Relaxed structures from a DFT study of COS adsorbed on Si(100)-(2×1), with one H on each dimer atom

They can include metastable forms and reference structures, such as a clean host or a free molecule. Learned potentials proposed many of the starting structures, and made any amorphous part.

A slab (CH24OSSi56), relaxed in r2SCAN+rVV10 with the first 32 atoms held:
83
Lattice="10.8715 0 0 0 10.8715 0 0 0 27" pbc="T T F"
H 0.806 0.806 5.006
H 6.239 0.804 5
H 1.912 1.912 5.006
H 7.35 1.914 5
H 3.524 3.524 5.006
H 8.957 3.522 5
H 4.63 4.63 5.006
H 10.068 4.632 5
H 0.804 6.239 5
H 6.242 6.242 5.006
H 7.348 7.348 5.006
H 1.914 7.35 5
H 3.522 8.957 5
H 8.959 8.959 5.006
H 4.632 10.068 5
H 10.066 10.066 5.006
Si 0 0 5.928
Si 5.436 0 5.928
Si 2.718 2.718 5.928
Si 8.154 2.718 5.928
Si 0 5.436 5.928
Si 5.436 5.436 5.928
Si 2.718 8.154 5.928
Si 8.154 8.154 5.928
Si 4.077 1.359 7.287
Si 9.513 1.359 7.287
Si 1.359 4.077 7.287
Si 6.795 4.077 7.287
Si 4.077 6.795 7.287
Si 9.513 6.795 7.287
Si 1.359 9.513 7.287
Si 6.795 9.513 7.287
Si 8.131 0.023 8.643
Si 5.459 2.695 8.643
Si 10.849 2.742 8.644
Si 8.178 5.413 8.644
Si 2.693 5.459 8.644
Si 0.024 8.129 8.644
Si 5.413 8.177 8.643
Si 2.741 10.849 8.644
Si 1.36 1.361 9.918
Si 4.075 4.076 9.916
Si 6.796 6.796 9.917
Si 9.512 9.511 9.916
Si 6.796 1.36 10.082
Si 9.516 4.08 10.086
Si 1.356 6.792 10.086
Si 4.075 9.511 10.083
Si 0 -0.001 11.229
Si 2.716 2.721 11.236
Si 5.435 5.436 11.229
Si 8.156 8.152 11.236
Si 5.436 0 11.48
Si 8.156 2.721 11.482
Si 0 5.436 11.497
Si 2.715 8.151 11.483
Si 9.59 1.283 12.72
Si 4.003 1.434 12.721
Si 1.438 4 12.738
Si 6.719 4.154 12.719
Si 4.151 6.715 12.722
Si 9.436 6.874 12.738
Si 6.87 9.439 12.721
Si 1.28 9.587 12.722
Si 2.217 0.499 13.937
Si 0.514 2.198 13.94
Si 4.936 3.221 13.939
Si 3.236 4.924 13.948
Si 7.633 5.949 13.94
Si 5.935 7.652 13.937
Si 10.359 8.672 13.949
Si 8.656 10.371 13.939
H 2.592 0.122 15.333
H 0.135 2.54 15.343
H 5.318 2.842 15.333
H 2.886 5.3 15.349
H 7.976 5.57 15.343
H 5.558 8.028 15.333
H 10.736 8.322 15.349
H 8.278 10.754 15.333
O 0.03 5.466 15.557
C 10.469 5.036 16.543
S 9.889 4.458 17.865

A slab (CH24OSSi56), relaxed in r2SCAN+rVV10 with the first 32 atoms held:
83
Lattice="10.8715 0 0 0 10.8715 0 0 0 27" pbc="T T F"
H 0.806 0.806 5.006
H 6.239 0.804 5
H 1.912 1.912 5.006
H 7.35 1.914 5
H 3.524 3.524 5.006
H 8.957 3.522 5
H 4.63 4.63 5.006
H 10.068 4.632 5
H 0.804 6.239 5
H 6.242 6.242 5.006
H 7.348 7.348 5.006
H 1.914 7.35 5
H 3.522 8.957 5
H 8.959 8.959 5.006
H 4.632 10.068 5
H 10.066 10.066 5.006
Si 0 0 5.928
Si 5.436 0 5.928
Si 2.718 2.718 5.928
Si 8.154 2.718 5.928
Si 0 5.436 5.928
Si 5.436 5.436 5.928
Si 2.718 8.154 5.928
Si 8.154 8.154 5.928
Si 4.077 1.359 7.287
Si 9.513 1.359 7.287
Si 1.359 4.077 7.287
Si 6.795 4.077 7.287
Si 4.077 6.795 7.287
Si 9.513 6.795 7.287
Si 1.359 9.513 7.287
Si 6.795 9.513 7.287
Si 8.131 0.025 8.644
Si 5.462 2.695 8.643
Si 10.848 2.741 8.644
Si 8.177 5.41 8.643
Si 2.696 5.459 8.644
Si 0.023 8.133 8.644
Si 5.413 8.177 8.644
Si 2.739 10.849 8.644
Si 1.356 1.358 9.919
Si 4.08 4.077 9.915
Si 6.795 6.792 9.915
Si 9.514 9.516 9.919
Si 6.798 1.362 10.086
Si 9.51 4.074 10.086
Si 1.359 6.796 10.083
Si 4.076 9.514 10.083
Si 10.867 0.004 11.243
Si 2.721 2.717 11.226
Si 5.437 5.435 11.236
Si 8.155 8.151 11.226
Si 5.436 0.002 11.48
Si 8.154 2.718 11.495
Si 10.87 5.436 11.48
Si 2.716 8.155 11.484
Si 9.587 1.285 12.746
Si 4.001 1.435 12.721
Si 1.438 4.001 12.712
Si 6.718 4.154 12.736
Si 4.152 6.72 12.723
Si 9.437 6.871 12.721
Si 6.871 9.434 12.712
Si 1.282 9.589 12.728
Si 2.216 0.506 13.945
Si 0.522 2.215 13.941
Si 4.918 3.228 13.943
Si 3.219 4.932 13.938
Si 7.644 5.954 13.943
Si 5.94 7.653 13.938
Si 10.366 8.656 13.945
Si 8.657 10.35 13.941
H 2.596 0.133 15.339
H 0.184 2.624 15.334
H 5.273 2.849 15.342
H 2.836 5.307 15.332
H 8.023 5.599 15.342
H 5.565 8.036 15.332
H 10.739 8.276 15.339
H 8.248 10.688 15.334
S 8.09 2.782 16.659
C 9.146 1.726 17.103
O 9.933 0.94 17.424

A slab (CH24OSSi56), relaxed in r2SCAN+rVV10 with the first 32 atoms held:
83
Lattice="10.8715 0 0 0 10.8715 0 0 0 27" pbc="T T F"
H 0.806 0.806 5.006
H 6.239 0.804 5
H 1.912 1.912 5.006
H 7.35 1.914 5
H 3.524 3.524 5.006
H 8.957 3.522 5
H 4.63 4.63 5.006
H 10.068 4.632 5
H 0.804 6.239 5
H 6.242 6.242 5.006
H 7.348 7.348 5.006
H 1.914 7.35 5
H 3.522 8.957 5
H 8.959 8.959 5.006
H 4.632 10.068 5
H 10.066 10.066 5.006
Si 0 0 5.928
Si 5.436 0 5.928
Si 2.718 2.718 5.928
Si 8.154 2.718 5.928
Si 0 5.436 5.928
Si 5.436 5.436 5.928
Si 2.718 8.154 5.928
Si 8.154 8.154 5.928
Si 4.077 1.359 7.287
Si 9.513 1.359 7.287
Si 1.359 4.077 7.287
Si 6.795 4.077 7.287
Si 4.077 6.795 7.287
Si 9.513 6.795 7.287
Si 1.359 9.513 7.287
Si 6.795 9.513 7.287
Si 8.131 0.023 8.643
Si 5.459 2.695 8.643
Si 10.849 2.741 8.643
Si 8.177 5.413 8.643
Si 2.695 5.46 8.644
Si 0.025 8.131 8.644
Si 5.412 8.177 8.644
Si 2.741 10.847 8.644
Si 1.358 1.357 9.917
Si 4.077 4.079 9.917
Si 6.793 6.794 9.917
Si 9.514 9.513 9.917
Si 6.794 1.358 10.082
Si 9.514 4.079 10.083
Si 1.362 6.798 10.086
Si 4.073 9.509 10.086
Si 2.718 2.719 11.229
Si 5.434 5.438 11.236
Si 8.154 8.154 11.229
Si 0.002 10.869 11.236
Si 8.154 2.718 11.48
Si 0.003 5.439 11.484
Si 2.717 8.153 11.498
Si 5.433 10.869 11.481
Si 9.587 1.284 12.721
Si 3.999 1.434 12.719
Si 1.438 4.002 12.722
Si 6.72 4.151 12.721
Si 4.154 6.715 12.738
Si 9.438 6.874 12.722
Si 6.87 9.435 12.719
Si 1.279 9.59 12.738
Si 2.205 0.519 13.941
Si 0.502 2.218 13.938
Si 4.934 3.217 13.938
Si 3.231 4.916 13.947
Si 7.653 5.938 13.938
Si 5.954 7.641 13.941
Si 10.352 8.667 13.947
Si 8.653 10.369 13.938
H 2.584 0.173 15.343
H 0.126 2.595 15.334
H 5.312 2.836 15.332
H 2.855 5.265 15.349
H 8.031 5.562 15.334
H 5.608 8.021 15.344
H 10.7 8.291 15.349
H 8.271 10.748 15.332
O 2.673 8.109 15.502
C 3.047 8.487 16.532
S 3.549 8.994 17.913

A slab (CH24OSSi56), relaxed in r2SCAN+rVV10 with the first 32 atoms held:
83
Lattice="10.8715 0 0 0 10.8715 0 0 0 27" pbc="T T F"
H 0.806 0.806 5.006
H 6.239 0.804 5
H 1.912 1.912 5.006
H 7.35 1.914 5
H 3.524 3.524 5.006
H 8.957 3.522 5
H 4.63 4.63 5.006
H 10.068 4.632 5
H 0.804 6.239 5
H 6.242 6.242 5.006
H 7.348 7.348 5.006
H 1.914 7.35 5
H 3.522 8.957 5
H 8.959 8.959 5.006
H 4.632 10.068 5
H 10.066 10.066 5.006
Si 0 0 5.928
Si 5.436 0 5.928
Si 2.718 2.718 5.928
Si 8.154 2.718 5.928
Si 0 5.436 5.928
Si 5.436 5.436 5.928
Si 2.718 8.154 5.928
Si 8.154 8.154 5.928
Si 4.077 1.359 7.287
Si 9.513 1.359 7.287
Si 1.359 4.077 7.287
Si 6.795 4.077 7.287
Si 4.077 6.795 7.287
Si 9.513 6.795 7.287
Si 1.359 9.513 7.287
Si 6.795 9.513 7.287
Si 8.131 0.023 8.643
Si 5.458 2.695 8.643
Si 10.849 2.743 8.644
Si 8.178 5.413 8.644
Si 2.694 5.459 8.644
Si 0.023 8.129 8.644
Si 5.413 8.177 8.643
Si 2.741 10.849 8.643
Si 1.36 1.361 9.918
Si 4.075 4.076 9.917
Si 6.797 6.796 9.917
Si 9.512 9.511 9.917
Si 6.796 1.36 10.083
Si 9.516 4.08 10.086
Si 1.356 6.792 10.086
Si 4.076 9.512 10.083
Si 0 -0.001 11.228
Si 2.716 2.721 11.237
Si 5.437 5.436 11.228
Si 8.156 8.152 11.236
Si 5.436 0 11.481
Si 8.156 2.721 11.482
Si -0.001 5.437 11.498
Si 2.715 8.152 11.482
Si 9.59 1.283 12.718
Si 4.003 1.434 12.722
Si 1.436 4 12.739
Si 6.721 4.156 12.721
Si 4.154 6.718 12.718
Si 9.434 6.874 12.738
Si 6.87 9.438 12.722
Si 1.28 9.587 12.721
Si 2.216 0.5 13.938
Si 0.511 2.197 13.941
Si 4.936 3.221 13.938
Si 3.239 4.925 13.941
Si 7.637 5.947 13.947
Si 5.937 7.65 13.939
Si 10.36 8.671 13.947
Si 8.657 10.371 13.939
H 2.591 0.122 15.334
H 0.13 2.54 15.343
H 5.314 2.845 15.334
H 2.896 5.306 15.343
H 7.986 5.568 15.347
H 5.555 8.028 15.332
H 10.739 8.322 15.347
H 8.28 10.753 15.332
O 10.849 5.459 15.547
C 0.34 5.096 16.586
S 0.83 4.605 17.978

A slab (CH24OSSi56), relaxed in r2SCAN+rVV10 with the first 32 atoms held:
83
Lattice="10.8715 0 0 0 10.8715 0 0 0 27" pbc="T T F"
H 0.806 0.806 5.006
H 6.239 0.804 5
H 1.912 1.912 5.006
H 7.35 1.914 5
H 3.524 3.524 5.006
H 8.957 3.522 5
H 4.63 4.63 5.006
H 10.068 4.632 5
H 0.804 6.239 5
H 6.242 6.242 5.006
H 7.348 7.348 5.006
H 1.914 7.35 5
H 3.522 8.957 5
H 8.959 8.959 5.006
H 4.632 10.068 5
H 10.066 10.066 5.006
Si 0 0 5.928
Si 5.436 0 5.928
Si 2.718 2.718 5.928
Si 8.154 2.718 5.928
Si 0 5.436 5.928
Si 5.436 5.436 5.928
Si 2.718 8.154 5.928
Si 8.154 8.154 5.928
Si 4.077 1.359 7.287
Si 9.513 1.359 7.287
Si 1.359 4.077 7.287
Si 6.795 4.077 7.287
Si 4.077 6.795 7.287
Si 9.513 6.795 7.287
Si 1.359 9.513 7.287
Si 6.795 9.513 7.287
Si 8.131 0.023 8.645
Si 5.462 2.692 8.644
Si 10.863 2.735 8.643
Si 8.164 5.418 8.643
Si 2.691 5.463 8.644
Si 0.022 8.132 8.644
Si 5.419 8.163 8.643
Si 2.736 10.861 8.643
Si 1.377 1.375 9.949
Si 4.077 4.078 9.911
Si 6.779 6.778 9.949
Si 9.513 9.513 9.921
Si 6.796 1.357 10.088
Si 9.513 4.077 10.051
Si 1.356 6.798 10.086
Si 4.077 9.512 10.051
Si 0.003 0.004 11.238
Si 8.15 8.152 11.238
Si 2.746 2.751 11.272
Si 5.404 5.408 11.273
Si 8.178 2.725 11.463
Si 10.847 5.432 11.462
Si 2.722 8.178 11.463
Si 5.429 10.847 11.463
Si 9.592 1.285 12.728
Si 4.003 1.401 12.718
Si 1.397 4.006 12.721
Si 6.753 4.152 12.719
Si 4.149 6.757 12.723
Si 9.434 6.87 12.727
Si 6.869 9.434 12.729
Si 1.285 9.593 12.729
Si 10.364 8.662 13.942
Si 8.662 10.365 13.944
Si 2.207 0.507 13.962
Si 0.501 2.211 13.963
Si 5.505 2.65 14.023
Si 2.712 5.442 14.037
Si 7.65 5.947 13.962
Si 5.945 7.652 13.963
H 6.492 1.663 14.549
H 1.752 6.403 14.66
H 10.737 8.29 15.337
H 8.294 10.733 15.341
H 2.594 0.132 15.353
H 0.119 2.594 15.352
H 8.028 5.562 15.352
H 5.563 8.033 15.353
C 4.789 3.353 15.679
S 3.507 4.636 15.878
O 5.225 2.899 16.703
